Relaxed surfaces of Sc5Zr11B30HgBi (P3m1)

Miller indices refer to the conventional cell with roughly a = 3.2 Å, c = 61.0 Å. A slab's termination, or an adsorbate's site, needn't be the most stable one. Unless it was free, the lattice is the bulk crystal's, which may come from another functional.

A (0001) slab (30 B, 1 Bi, 1 Hg, 5 Sc and 11 Zr atoms), relaxed in r2SCAN with the first 42 atoms held:
48
Lattice="3.1717 0 0 -1.5859 2.7468 0 0 0 72.9514" pbc="T T F"
B 1.586 0.916 11.791
B 0 1.831 11.791
Zr 0 0 13.559
B 1.586 0.916 15.348
B 0 1.831 15.347
Sc 0 0 17.106
B 1.586 0.916 18.855
B 0 1.831 18.856
Zr 0 0 20.647
B 1.586 0.916 22.41
B 0 1.831 22.411
Zr 0 0 24.173
B 1.586 0.916 25.964
B 0 1.831 25.964
Sc 0 0 27.719
B 1.586 0.916 29.474
B 0 1.831 29.474
Zr 0 0 31.265
B 1.586 0.916 33.028
B 0 1.831 33.028
Zr 0 0 34.791
B 1.586 0.916 36.582
B 0 1.831 36.581
Sc 0 0 38.337
B 1.586 0.916 40.091
B 0 1.831 40.091
Zr 0 0 41.882
B 1.586 0.916 43.646
B 0 1.831 43.646
Zr 0 0 45.409
B 1.586 0.916 47.2
B 0 1.831 47.2
Sc 0 0 48.955
B 1.586 0.916 50.71
B 0 1.831 50.71
Zr 0 0 52.5
B 1.586 0.916 54.267
B 0 1.831 54.267
Zr 0 0 56.036
B 1.586 0.916 57.816
B 0 1.831 57.815
Zr 0 0 59.594
Bi 0 1.831 7.478
Zr 0 0 10.084
B 1.586 0.916 61.392
B 0 1.831 61.387
Sc 0 0 63.059
Hg 0 1.831 65.541

A (01-17) slab (120 B, 4 Bi, 4 Hg, 20 Sc and 44 Zr atoms), relaxed in r2SCAN with the first 85 atoms held:
192
Lattice="3.1717 0 0 -1.5859 64.0587 0 0 0 27.8628" pbc="T T F"
B 1.586 46.048 11.641
B 1.586 15.399 11.687
Zr 1.586 21.029 11.835
B 0 42.427 11.821
B 0 60.942 11.754
Sc 1.586 2.497 11.907
B 1.586 26.685 11.975
Zr 0 48.033 11.976
B 1.586 8.111 12.06
B 0 53.654 12.127
B 0 23.001 12.174
B 0 4.445 12.254
B 1.586 49.99 12.321
Zr 0 10.067 12.405
Sc 0 28.54 12.351
Hg 1.586 31.11 12.502
Zr 1.586 37.129 12.528
Sc 1.586 55.603 12.474
B 0 15.674 12.56
B 1.586 61.217 12.627
B 1.586 12.051 12.74
B 1.586 42.703 12.694
B 0 57.552 12.821
Zr 1.586 17.656 12.896
B 0 39.036 12.888
B 1.586 23.276 13.047
Sc 0 44.655 13.039
Zr 0 63.173 12.971
B 1.586 4.72 13.127
B 0 19.616 13.239
B 0 50.264 13.194
B 0 1.097 13.307
Zr 0 25.248 13.387
B 1.586 46.599 13.387
Zr 0 6.703 13.463
Zr 1.586 52.22 13.538
B 0 12.325 13.614
B 1.586 27.228 13.724
B 1.586 57.827 13.694
B 1.586 8.66 13.807
B 1.586 39.31 13.761
B 0 54.204 13.874
Sc 1.586 14.274 13.96
Zr 0 59.81 14.03
B 1.586 19.891 14.113
Zr 0 41.272 14.104
B 1.586 1.372 14.181
Bi 0 34.942 14.176
B 0 16.224 14.307
B 0 46.873 14.261
B 1.586 43.251 14.441
B 1.586 61.766 14.374
Sc 0 3.322 14.527
Zr 0 21.853 14.455
B 0 27.509 14.595
Zr 1.586 48.857 14.597
B 0 8.935 14.68
B 1.586 54.478 14.748
B 1.586 23.825 14.794
B 1.586 5.27 14.874
B 0 50.814 14.941
Zr 1.586 10.892 15.025
Sc 1.586 29.364 14.971
Hg 0 31.934 15.122
Zr 0 37.954 15.148
Sc 0 56.427 15.094
B 1.586 16.498 15.18
B 0 62.041 15.247
B 0 43.528 15.314
B 0 12.875 15.36
B 1.586 58.376 15.441
Zr 0 18.48 15.516
B 1.586 39.86 15.508
Zr 1.586 63.998 15.592
B 0 5.545 15.747
B 0 24.101 15.668
Sc 1.586 45.479 15.659
B 1.586 51.088 15.814
B 1.586 1.922 15.928
B 1.586 20.441 15.859
Zr 1.586 26.072 16.007
B 0 47.423 16.008
Zr 1.586 7.528 16.083
B 1.586 13.15 16.234
Zr 0 53.045 16.159
Zr 1.586 16.098 7.742
B 1.586 10.599 7.857
B 0 17.854 8.113
Zr 0 5.112 8.317
B 0 10.722 8.306
B 1.586 63.697 8.418
B 1.586 6.854 8.7
Sc 1.586 12.771 8.75
B 1.586 18.251 8.815
Zr 0 39.714 8.931
Zr 0 58.219 8.884
B 0 63.822 8.87
B 0 52.743 8.987
B 0 14.663 9.112
Zr 0 20.231 9.2
Sc 0 1.801 9.324
B 1.586 41.475 9.347
B 1.586 59.959 9.264
B 0 7.227 9.425
Zr 1.586 47.229 9.423
B 1.586 52.869 9.44
B 1.586 22.054 9.649
B 1.586 3.69 9.685
Zr 1.586 9.181 9.77
Zr 0 36.483 9.806
B 0 48.997 9.783
B 1.586 14.924 9.947
Sc 0 54.903 9.896
B 0 60.334 9.99
B 0 11.253 10.117
B 0 41.848 10.074
Zr 0 16.858 10.333
B 1.586 38.278 10.291
B 1.586 56.796 10.252
Zr 1.586 62.289 10.333
B 0 22.447 10.359
Sc 1.586 43.815 10.413
B 0 3.949 10.52
B 1.586 49.372 10.514
B 1.586 18.819 10.597
B 1.586 0.298 10.684
Zr 1.586 24.46 10.766
B 0 45.789 10.798
Zr 1.586 5.878 10.914
Bi 1.586 34.114 10.864
Zr 0 51.327 10.893
B 1.586 11.514 10.981
B 0 38.518 11.129
B 0 57.056 11.087
B 0 7.822 11.198
B 0 26.271 11.23
Sc 0 13.461 11.327
B 1.586 53.401 11.256
B 0 0.557 11.549
B 0 19.107 11.462
Zr 1.586 40.446 11.539
Zr 1.586 58.987 11.479
B 0 58.628 16.313
B 0 28.015 16.372
B 0 40.112 16.406
B 0 9.526 16.469
B 1.586 54.976 16.495
Sc 0 14.998 16.558
B 0 20.839 16.614
Zr 1.586 42.138 16.737
Zr 1.586 60.696 16.669
B 0 2.15 16.767
B 1.586 47.677 16.88
B 1.586 17.018 17.003
B 0 44.082 17.045
B 0 62.648 17.044
Sc 1.586 4.039 17.118
Zr 1.586 22.651 17.07
Bi 1.586 35.726 17.056
B 1.586 9.899 17.208
B 1.586 28.325 17.23
Zr 0 49.747 17.238
B 0 55.243 17.333
B 0 17.149 17.464
B 0 24.662 17.486
B 0 6.061 17.568
Zr 0 11.659 17.576
Sc 0 30.205 17.558
B 1.586 51.688 17.61
B 1.586 44.413 17.735
Sc 1.586 57.13 17.678
B 1.586 63.02 17.782
Hg 1.586 32.711 17.869
Zr 1.586 38.692 17.886
B 1.586 6.19 18.028
Zr 1.586 0.72 18.146
B 0 59.164 18.129
B 1.586 25.056 18.198
B 0 40.668 18.223
Sc 0 46.113 18.308
B 0 52.063 18.347
Zr 0 26.864 18.649
B 1.586 59.292 18.583
B 1.586 40.824 18.703
B 1.586 48.207 18.698
Zr 1.586 53.815 18.716
B 1.586 28.893 18.957
B 0 48.332 19.148
B 0 29.262 19.673
Bi 0 36.768 19.9
Sc 1.586 30.764 20.435
Hg 0 33.427 20.661

A (10-16) slab (120 B, 4 Bi, 4 Hg, 20 Sc and 44 Zr atoms), relaxed in r2SCAN with the first 111 atoms held:
192
Lattice="3.1717 0 0 0 63.2885 0 0 0 29.4904" pbc="T T F"
B 1.586 4.196 11.721
B 0 7.866 11.763
B 0 15.166 11.835
Zr 1.586 32.693 11.821
B 1.586 18.83 11.875
Zr 0 43.61 11.92
Bi 0 29.963 12.033
Zr 1.586 54.577 12.033
Zr 0 2.255 12.146
Zr 1.586 13.221 12.259
B 0 38.017 12.309
B 1.586 41.642 12.338
Sc 0 24.119 12.353
B 1.586 48.982 12.421
B 0 52.609 12.451
B 0 59.949 12.534
B 1.586 0.287 12.564
B 1.586 7.627 12.647
B 0 11.255 12.677
Zr 1.586 36.052 12.727
B 0 18.592 12.759
B 1.586 22.274 12.804
Zr 0 47.014 12.839
Zr 1.586 57.981 12.952
Zr 0 5.659 13.064
Zr 1.586 16.635 13.18
B 0 34.106 13.15
B 0 41.403 13.222
B 1.586 45.074 13.264
B 1.586 52.371 13.335
B 0 0.049 13.448
B 0 56.04 13.376
B 1.586 3.719 13.489
B 1.586 11.017 13.561
B 0 14.689 13.603
B 0 22.042 13.69
Sc 1.586 39.476 13.65
Sc 0 50.438 13.762
Hg 1.586 26.203 13.864
Sc 1.586 61.405 13.875
Sc 0 9.083 13.988
B 1.586 33.867 14.034
Zr 1.586 20.071 14.107
B 0 37.539 14.076
B 0 44.835 14.148
B 1.586 48.505 14.189
B 1.586 55.802 14.261
B 0 59.472 14.302
B 0 3.481 14.373
B 1.586 7.15 14.415
B 1.586 14.451 14.487
B 0 18.114 14.527
Zr 0 31.978 14.473
Zr 1.586 42.895 14.572
Bi 1.586 29.248 14.685
Zr 0 53.861 14.685
Zr 1.586 1.54 14.798
Zr 0 12.506 14.911
Sc 1.586 23.403 15.005
B 1.586 37.302 14.961
B 0 40.927 14.99
B 0 48.266 15.073
B 1.586 51.894 15.103
B 1.586 59.233 15.186
B 0 62.86 15.216
B 0 6.912 15.299
B 1.586 10.54 15.329
B 1.586 17.877 15.411
Zr 0 35.336 15.379
B 0 21.559 15.456
Zr 1.586 46.299 15.491
Zr 0 57.266 15.604
Zr 1.586 4.944 15.716
Zr 0 15.92 15.832
B 1.586 33.391 15.802
B 1.586 40.688 15.874
B 0 44.359 15.916
B 0 51.656 15.987
B 1.586 55.325 16.028
B 0 3.004 16.141
B 1.586 62.622 16.1
B 0 10.301 16.213
B 1.586 13.974 16.255
B 1.586 21.327 16.342
Sc 0 38.761 16.302
Sc 1.586 49.722 16.414
Hg 0 25.488 16.516
Sc 0 60.69 16.527
Sc 1.586 8.368 16.64
B 0 33.152 16.686
B 1.586 36.823 16.728
Zr 0 19.356 16.759
B 1.586 44.12 16.8
B 0 47.79 16.841
B 0 55.087 16.913
B 1.586 2.765 17.026
B 1.586 58.756 16.954
B 0 6.435 17.067
B 0 13.736 17.139
Zr 1.586 31.263 17.125
B 1.586 17.399 17.179
Zr 0 42.18 17.225
Bi 0 28.532 17.337
Zr 1.586 53.146 17.337
Zr 0 0.824 17.45
Zr 1.586 11.79 17.563
B 0 36.587 17.613
B 1.586 40.212 17.642
Sc 0 22.688 17.657
B 1.586 47.551 17.725
B 0 51.179 17.755
B 1.586 23.533 7.852
B 0 23.406 8.307
Zr 1.586 21.354 8.817
B 1.586 49.812 9.26
B 0 19.594 9.361
B 0 60.779 9.372
B 1.586 8.457 9.485
Sc 1.586 24.847 9.711
B 0 49.687 9.705
B 1.586 60.655 9.817
B 0 8.335 9.929
B 1.586 19.269 10.079
B 0 22.96 10.148
Zr 1.586 47.614 10.193
Zr 0 58.58 10.306
Zr 1.586 6.254 10.423
Zr 0 17.31 10.54
B 0 45.843 10.719
B 1.586 56.811 10.831
B 0 4.495 10.962
B 1.586 22.724 11.022
Hg 0 27.009 11.013
Sc 0 40.095 11.05
B 1.586 15.512 11.071
Sc 1.586 51.197 11.167
Sc 0 62.163 11.28
Sc 1.586 9.846 11.391
B 1.586 45.518 11.443
Zr 0 20.787 11.497
B 0 49.207 11.539
B 1.586 38.356 11.586
B 0 56.484 11.555
B 1.586 60.175 11.652
B 0 58.513 17.788
B 1.586 6.191 17.9
B 0 17.061 17.943
B 1.586 62.167 17.889
B 0 9.846 18.002
Zr 1.586 34.588 17.972
Zr 0 45.578 18.108
Zr 1.586 56.537 18.22
Zr 0 4.215 18.333
Zr 1.586 15.248 18.47
B 0 32.658 18.491
B 0 39.999 18.535
B 1.586 43.687 18.608
B 1.586 50.953 18.638
B 0 54.643 18.734
B 1.586 2.322 18.85
B 0 61.92 18.759
B 1.586 9.6 18.871
B 0 13.301 18.962
Sc 1.586 37.997 18.969
Sc 0 48.96 19.008
Sc 1.586 59.922 19.116
Sc 0 7.602 19.229
Hg 1.586 24.752 19.319
B 0 36.043 19.345
B 0 43.369 19.333
B 1.586 32.421 19.367
B 1.586 54.318 19.457
B 0 1.996 19.572
B 1.586 12.963 19.688
Zr 0 30.434 19.868
Zr 1.586 41.621 19.869
Zr 0 52.547 19.982
Zr 1.586 0.227 20.101
B 1.586 35.723 20.088
Zr 0 11.205 20.215
B 0 39.573 20.385
Bi 1.586 27.778 20.503
B 1.586 50.472 20.471
B 0 61.433 20.586
B 1.586 9.116 20.698
Zr 0 34.013 20.666
B 1.586 39.453 20.845
B 0 50.347 20.915
B 1.586 61.308 21.027
B 0 8.993 21.137
B 1.586 31.974 21.204
B 0 31.843 21.679

A (01-19) slab (150 B, 5 Bi, 5 Hg, 25 Sc and 55 Zr atoms), relaxed in r2SCAN with the first 145 atoms held:
240
Lattice="3.1717 0 0 -1.5859 65.9163 0 0 0 31.0994" pbc="T T F"
B 0 15.019 11.755
Hg 1.586 27.104 11.804
B 1.586 7.438 11.859
Zr 1.586 17.002 11.94
Sc 0 24.531 11.857
Sc 0 9.408 12.049
B 1.586 65.734 11.979
B 0 18.995 12.122
B 0 58.156 12.081
Zr 1.586 1.822 12.156
B 1.586 11.379 12.24
B 1.586 50.577 12.184
B 0 3.8 12.343
B 0 42.957 12.304
Zr 1.586 60.134 12.269
B 1.586 35.379 12.407
Sc 0 52.548 12.375
B 0 62.137 12.446
Zr 1.586 44.962 12.481
Zr 0 37.361 12.593
B 1.586 54.518 12.565
B 0 46.94 12.668
B 1.586 39.362 12.771
B 1.586 19.339 12.97
B 0 11.722 13.089
B 1.586 4.143 13.192
Zr 0 21.331 13.152
Bi 0 31.058 13.168
Zr 1.586 13.724 13.266
B 1.586 23.332 13.33
B 1.586 62.481 13.295
Zr 0 6.121 13.379
B 0 54.862 13.414
B 0 15.706 13.452
B 1.586 47.283 13.517
Sc 0 64.451 13.485
B 1.586 8.124 13.556
B 0 39.707 13.619
Zr 1.586 56.865 13.591
B 0 0.505 13.676
Zr 0 49.261 13.705
Sc 1.586 41.68 13.809
B 0 58.843 13.779
Zr 0 34.137 13.897
B 1.586 51.265 13.882
B 0 43.645 14.001
B 1.586 36.066 14.104
B 0 23.682 14.176
B 1.586 16.05 14.301
B 0 8.468 14.405
Sc 1.586 25.561 14.404
Hg 0 28.134 14.35
B 1.586 0.848 14.525
Zr 0 18.032 14.486
Sc 1.586 10.438 14.596
B 1.586 59.186 14.628
Zr 0 2.852 14.702
B 1.586 20.025 14.668
B 0 51.607 14.731
B 0 12.409 14.786
Zr 0 61.164 14.815
B 1.586 4.83 14.889
B 1.586 43.988 14.85
Sc 1.586 53.578 14.921
B 0 36.409 14.953
Zr 0 45.992 15.027
B 1.586 63.167 14.992
Zr 1.586 38.392 15.139
B 0 55.548 15.112
B 1.586 47.97 15.214
B 0 40.392 15.317
B 0 20.369 15.516
B 1.586 12.752 15.635
B 0 5.173 15.738
Zr 1.586 22.361 15.698
Bi 1.586 32.088 15.714
Zr 0 14.754 15.813
B 0 63.511 15.841
Zr 1.586 7.151 15.926
B 0 24.362 15.876
B 1.586 16.736 15.999
B 1.586 55.892 15.96
Sc 1.586 65.481 16.032
B 0 9.155 16.103
B 0 48.313 16.063
Zr 0 57.895 16.138
B 1.586 1.535 16.222
B 1.586 40.737 16.166
Zr 1.586 50.291 16.251
B 1.586 59.873 16.325
Zr 1.586 35.167 16.444
Sc 0 42.71 16.355
B 0 52.295 16.428
B 1.586 44.675 16.548
B 1.586 24.712 16.723
B 0 37.096 16.651
B 0 17.08 16.847
Hg 1.586 29.164 16.897
B 1.586 9.498 16.952
Zr 1.586 19.063 17.033
Sc 0 26.591 16.95
B 0 1.878 17.071
Sc 0 11.468 17.142
Zr 1.586 3.882 17.248
B 0 21.055 17.214
B 0 60.217 17.174
B 1.586 13.439 17.333
B 1.586 52.638 17.277
B 0 5.86 17.436
B 0 45.018 17.397
Zr 1.586 62.194 17.362
B 1.586 37.439 17.5
Sc 0 54.608 17.468
B 0 64.197 17.539
Zr 1.586 47.022 17.573
Zr 0 39.422 17.685
B 1.586 56.578 17.658
B 0 49.001 17.761
B 1.586 41.422 17.864
B 1.586 21.399 18.063
B 0 13.782 18.181
Zr 0 23.392 18.244
B 1.586 6.203 18.284
Bi 0 33.118 18.26
Zr 1.586 15.784 18.359
B 1.586 25.392 18.423
B 1.586 64.541 18.387
Zr 0 8.181 18.472
B 0 17.766 18.545
B 0 56.922 18.507
Sc 1.586 0.595 18.578
B 1.586 10.185 18.649
B 1.586 49.343 18.61
B 0 41.767 18.712
Zr 1.586 58.925 18.684
B 0 2.565 18.769
Zr 0 51.321 18.797
Sc 1.586 43.74 18.901
B 0 60.903 18.872
Zr 0 36.197 18.99
B 1.586 53.325 18.974
B 0 45.705 19.094
B 1.586 38.126 19.197
B 0 25.742 19.269
B 1.586 18.11 19.394
Zr 0 35.461 7.546
B 1.586 37.231 7.849
Zr 1.586 11.761 8.254
B 0 13.532 8.5
B 0 37.653 8.546
Zr 0 32.299 8.595
Sc 1.586 39.691 8.689
B 1.586 6.281 8.799
B 1.586 34.114 8.993
B 0 41.499 9.126
B 0 6.452 9.241
B 1.586 13.978 9.178
Zr 0 15.985 9.383
Sc 1.586 8.516 9.522
Zr 0 0.843 9.673
B 0 10.432 9.734
B 1.586 17.838 9.673
B 0 34.408 9.819
B 1.586 41.918 9.753
B 1.586 2.627 9.897
Bi 1.586 30.034 9.899
Zr 0 43.93 9.922
Zr 1.586 36.357 10.103
B 0 38.367 10.234
B 1.586 45.784 10.224
B 1.586 61.3 10.225
B 0 18.282 10.354
B 1.586 10.76 10.542
B 0 3.05 10.61
Zr 1.586 20.303 10.599
B 0 61.478 10.674
Zr 1.586 5.031 10.81
Zr 0 12.713 10.777
B 1.586 14.695 10.894
B 0 22.165 10.902
B 0 46.226 10.899
B 0 7.127 11.005
Sc 1.586 63.525 10.954
B 1.586 38.702 11.079
Zr 1.586 48.259 11.147
Zr 0 55.92 11.115
B 0 65.442 11.158
Zr 1.586 33.072 11.262
Sc 0 40.649 11.323
B 1.586 57.708 11.352
B 1.586 42.646 11.459
B 0 50.114 11.475
B 1.586 22.606 11.594
B 0 35.021 11.573
Sc 1.586 27.655 19.438
B 0 10.477 19.47
Hg 0 30.208 19.538
B 1.586 2.877 19.622
Zr 0 20.052 19.592
Sc 1.586 12.397 19.672
B 0 38.34 19.724
B 1.586 61.255 19.711
Zr 0 4.972 19.818
B 1.586 22.101 19.84
B 1.586 46.168 19.799
B 0 53.622 19.813
Zr 0 63.223 19.842
B 1.586 6.954 20.017
B 0 14.439 19.953
Sc 1.586 55.637 19.951
Zr 0 48.012 20.135
B 1.586 65.174 20.081
B 0 57.602 20.222
B 1.586 14.626 20.404
B 1.586 50.039 20.361
B 0 22.556 20.509
B 0 7.377 20.731
Zr 1.586 24.417 20.8
B 0 26.457 20.945
B 0 65.498 20.893
Zr 1.586 9.16 20.955
B 0 50.474 21.045
Sc 0 1.5 21.101
B 1.586 57.911 21.06
Bi 1.586 34.373 21.15
Zr 0 60.019 21.252
B 1.586 3.558 21.387
Zr 1.586 52.311 21.35
B 1.586 61.995 21.418
B 0 54.306 21.502
B 1.586 26.893 21.625
B 0 3.729 21.831
B 1.586 54.709 22.132
B 0 62.42 22.119
Hg 1.586 31.16 22.246
Sc 0 28.453 22.258
Zr 1.586 64.184 22.368
Sc 0 56.451 22.582
B 1.586 58.575 22.826
B 0 58.737 23.26

A (01-19) slab (150 B, 5 Bi, 5 Hg, 25 Sc and 55 Zr atoms), relaxed in r2SCAN with the first 142 atoms held:
240
Lattice="3.1717 0 0 -1.5859 65.9163 0 0 0 30.8371" pbc="T T F"
B 0 15.019 11.755
Hg 1.586 27.104 11.804
B 1.586 7.438 11.859
Zr 1.586 17.002 11.94
Sc 0 24.531 11.857
Sc 0 9.408 12.049
B 1.586 65.734 11.979
B 0 18.995 12.122
B 0 58.156 12.081
Zr 1.586 1.822 12.156
B 1.586 11.379 12.24
B 1.586 50.577 12.184
B 0 3.8 12.343
B 0 42.957 12.304
Zr 1.586 60.134 12.269
B 1.586 35.379 12.407
Sc 0 52.548 12.375
B 0 62.137 12.446
Zr 1.586 44.962 12.481
Zr 0 37.361 12.593
B 1.586 54.518 12.565
B 0 46.94 12.668
B 1.586 39.362 12.771
B 1.586 19.339 12.97
B 0 11.722 13.089
B 1.586 4.143 13.192
Zr 0 21.331 13.152
Bi 0 31.058 13.168
Zr 1.586 13.724 13.266
B 1.586 23.332 13.33
B 1.586 62.481 13.295
Zr 0 6.121 13.379
B 0 54.862 13.414
B 0 15.706 13.452
B 1.586 47.283 13.517
Sc 0 64.451 13.485
B 1.586 8.124 13.556
B 0 39.707 13.619
Zr 1.586 56.865 13.591
B 0 0.505 13.676
Zr 0 49.261 13.705
Sc 1.586 41.68 13.809
B 0 58.843 13.779
Zr 0 34.137 13.897
B 1.586 51.265 13.882
B 0 43.645 14.001
B 1.586 36.066 14.104
B 0 23.682 14.176
B 1.586 16.05 14.301
B 0 8.468 14.405
Sc 1.586 25.561 14.404
Hg 0 28.134 14.35
B 1.586 0.848 14.525
Zr 0 18.032 14.486
Sc 1.586 10.438 14.596
B 1.586 59.186 14.628
Zr 0 2.852 14.702
B 1.586 20.025 14.668
B 0 51.607 14.731
B 0 12.409 14.786
Zr 0 61.164 14.815
B 1.586 4.83 14.889
B 1.586 43.988 14.85
Sc 1.586 53.578 14.921
B 0 36.409 14.953
Zr 0 45.992 15.027
B 1.586 63.167 14.992
Zr 1.586 38.392 15.139
B 0 55.548 15.112
B 1.586 47.97 15.214
B 0 40.392 15.317
B 0 20.369 15.516
B 1.586 12.752 15.635
B 0 5.173 15.738
Zr 1.586 22.361 15.698
Bi 1.586 32.088 15.714
Zr 0 14.754 15.813
B 0 63.511 15.841
Zr 1.586 7.151 15.926
B 0 24.362 15.876
B 1.586 16.736 15.999
B 1.586 55.892 15.96
Sc 1.586 65.481 16.032
B 0 9.155 16.103
B 0 48.313 16.063
Zr 0 57.895 16.138
B 1.586 1.535 16.222
B 1.586 40.737 16.166
Zr 1.586 50.291 16.251
B 1.586 59.873 16.325
Zr 1.586 35.167 16.444
Sc 0 42.71 16.355
B 0 52.295 16.428
B 1.586 44.675 16.548
B 1.586 24.712 16.723
B 0 37.096 16.651
B 0 17.08 16.847
Hg 1.586 29.164 16.897
B 1.586 9.498 16.952
Zr 1.586 19.063 17.033
Sc 0 26.591 16.95
B 0 1.878 17.071
Sc 0 11.468 17.142
Zr 1.586 3.882 17.248
B 0 21.055 17.214
B 0 60.217 17.174
B 1.586 13.439 17.333
B 1.586 52.638 17.277
B 0 5.86 17.436
B 0 45.018 17.397
Zr 1.586 62.194 17.362
B 1.586 37.439 17.5
Sc 0 54.608 17.468
B 0 64.197 17.539
Zr 1.586 47.022 17.573
Zr 0 39.422 17.685
B 1.586 56.578 17.658
B 0 49.001 17.761
B 1.586 41.422 17.864
B 1.586 21.399 18.063
B 0 13.782 18.181
Zr 0 23.392 18.244
B 1.586 6.203 18.284
Bi 0 33.118 18.26
Zr 1.586 15.784 18.359
B 1.586 25.392 18.423
B 1.586 64.541 18.387
Zr 0 8.181 18.472
B 0 17.766 18.545
B 0 56.922 18.507
Sc 1.586 0.595 18.578
B 1.586 10.185 18.649
B 1.586 49.343 18.61
B 0 41.767 18.712
Zr 1.586 58.925 18.684
B 0 2.565 18.769
Zr 0 51.321 18.797
Sc 1.586 43.74 18.901
B 0 60.903 18.872
Zr 0 36.197 18.99
B 1.586 53.325 18.974
B 0 45.705 19.094
Zr 0 35.446 7.549
B 1.586 37.218 7.85
B 0 37.64 8.546
Zr 0 32.279 8.613
Zr 1.586 54.9 8.58
Sc 1.586 39.681 8.685
B 0 56.672 8.827
B 1.586 34.103 8.998
B 0 41.479 9.124
B 1.586 49.425 9.121
B 1.586 57.115 9.507
B 0 49.591 9.566
Zr 0 0.845 9.673
Zr 0 59.131 9.703
B 0 34.399 9.824
B 1.586 41.899 9.755
B 1.586 2.641 9.901
Bi 1.586 30.01 9.909
Zr 0 43.911 9.923
Sc 1.586 51.654 9.851
B 1.586 60.969 10.022
Zr 1.586 36.349 10.104
B 0 53.572 10.06
B 0 38.361 10.233
B 1.586 45.752 10.223
B 0 3.094 10.587
B 0 61.405 10.727
Zr 1.586 5.126 10.822
Zr 0 12.776 10.787
B 0 46.174 10.918
B 1.586 53.9 10.868
Sc 1.586 63.407 10.931
B 1.586 14.559 11.038
B 0 6.978 11.146
B 0 22.422 11.095
B 1.586 38.696 11.079
Zr 1.586 48.162 11.13
Zr 0 55.853 11.102
B 1.586 57.831 11.22
B 0 65.409 11.161
Zr 1.586 33.064 11.269
Sc 0 40.644 11.324
B 0 50.262 11.332
B 1.586 42.64 11.459
B 1.586 22.621 11.568
B 0 35.018 11.575
B 0 25.758 19.253
B 1.586 38.14 19.276
B 1.586 18.136 19.386
B 0 10.489 19.488
Zr 0 20.117 19.526
Hg 0 30.178 19.503
B 1.586 2.875 19.623
Sc 1.586 12.507 19.625
Sc 1.586 27.637 19.554
B 1.586 61.345 19.591
Zr 0 4.975 19.823
B 1.586 22.072 19.779
B 0 38.351 19.755
B 1.586 46.167 19.803
B 0 53.613 19.795
B 0 14.469 19.898
Zr 0 63.171 19.905
B 1.586 6.951 20.018
Sc 1.586 55.524 20.003
Zr 0 48.011 20.134
B 1.586 65.179 20.087
B 0 57.576 20.28
B 1.586 50.038 20.358
B 0 22.424 20.621
B 0 7.373 20.722
B 1.586 14.788 20.731
Zr 1.586 24.429 20.747
B 1.586 57.746 20.73
B 0 65.572 20.736
Zr 0 16.899 20.929
Zr 1.586 9.193 21.024
B 0 26.384 21.015
B 0 50.481 21.047
B 1.586 18.88 21.112
Sc 0 1.407 21.174
B 0 11.186 21.172
Bi 1.586 34.409 21.161
Zr 1.586 52.269 21.283
B 1.586 3.533 21.392
B 0 3.694 21.827
B 1.586 11.591 21.809
B 0 19.307 21.804
B 1.586 26.749 21.818
Zr 1.586 21.129 22.125
Sc 0 28.593 22.146
Hg 1.586 31.269 22.173
Sc 0 13.325 22.26
B 0 23.133 22.348
B 1.586 15.451 22.5
B 0 15.611 22.934
B 1.586 23.576 23.02
Zr 0 25.352 23.283
